Relaxed structures: amorphous Hf89La11 oxide

A learned potential made each cell by melting and quenching, and DFT then relaxed it at 0 K.

A cell of the glass, with its volume free (Hf31La4O68), relaxed in r2SCAN+rVV10:
103
Lattice="10.9352 0 0 0 10.9352 0 0 0 10.9352" pbc="T T T"
O 8.379 9.315 0.052
Hf 6.419 2.258 0.274
Hf 5.956 6.341 0.397
O 6.781 0.304 0.601
La 9.345 4.269 0.588
La 3.583 9.186 0.641
O 7.93 6.189 0.796
O 6.016 8.637 1.001
O 10.499 1.587 1.107
O 5.884 4.291 1.096
Hf 9.16 7.728 1.137
O 2.381 0.286 1.386
Hf 3.708 4.295 1.452
O 1.463 8.595 1.495
Hf 0.452 10.521 1.471
O 4.929 2.221 1.704
O 7.865 2.768 1.784
O 2.352 2.902 1.932
O 10.599 6.462 1.854
O 5.068 6.482 2.1
O 9.991 9.269 2.134
Hf 6.656 10.086 2.245
O 2.464 5.843 2.384
Hf 3.432 1.44 2.828
O 4.779 10.376 2.822
Hf 9.537 1.886 2.876
Hf 1.109 7.293 3.092
O 7.896 8.518 3.109
O 8.075 0.303 3.168
Hf 6.378 3.586 3.178
O 10.468 3.646 3.188
O 10.777 0.34 3.399
O 4.476 4.286 3.448
Hf 4.064 6.439 3.728
O 2.929 8.129 3.844
O 7.187 5.358 3.944
Hf 9.446 9.842 4.043
O 2.782 0.016 4.241
O 5.23 1.871 4.178
O 8.15 2.75 4.248
O 5.396 7.869 4.319
O 0.11 8.531 4.388
O 2.569 2.627 4.489
Hf 7.397 7.287 4.644
Hf 0.796 3.878 4.745
Hf 4.252 9.566 4.742
O 0.986 6.023 4.83
Hf 6.913 1.414 5.335
O 6.186 10.328 5.292
O 9.092 6.28 5.374
O 0.263 1.969 5.466
O 6.289 3.554 5.478
O 3.846 5.504 5.51
Hf 4.226 3.45 5.641
Hf 8.338 4.397 5.642
O 8.844 8.673 5.642
O 8.695 0.248 5.655
Hf 2.068 0.98 5.819
Hf 10.664 7.479 6.123
O 10.291 4.137 6.213
O 6.638 7.791 6.434
O 1.956 4.095 6.546
O 1.94 8.006 6.515
O 3.486 10.154 6.66
O 3.573 1.83 6.788
O 8.353 2.613 6.918
Hf 2.543 6.169 6.907
Hf 7.543 9.722 6.913
O 0.676 10.883 6.88
Hf 9.986 1.259 7.044
O 6.192 1.413 7.178
O 7.457 5.114 7.34
O 4.869 3.873 7.547
O 0.344 6.19 7.54
O 10.793 8.709 7.812
O 4.324 6.471 7.896
Hf 0.457 4.25 7.994
Hf 1.856 9.498 7.955
Hf 6.323 6.737 8.082
O 5.948 10.006 8.114
Hf 6.784 3.23 8.167
O 8.881 10.822 8.207
Hf 4.532 0.554 8.286
O 0.132 2.27 8.401
O 7.907 8.417 8.558
O 2.236 5.181 8.732
O 2.558 0.348 8.875
Hf 4.114 4.665 9.23
Hf 9.727 9.315 9.387
O 5.411 2.155 9.456
O 6.113 5.146 9.515
O 2.317 8.38 9.554
O 5.743 7.686 9.772
O 7.842 3.082 9.931
Hf 6.548 9.517 10.041
O 0.118 4.421 10.058
O 4.719 10.488 10.151
La 1.492 1.894 10.441
O 10.175 7.547 10.367
O 0.166 10.416 10.402
O 3.275 3.399 10.522
La 1.334 6.558 10.589
O 3.848 5.891 10.903
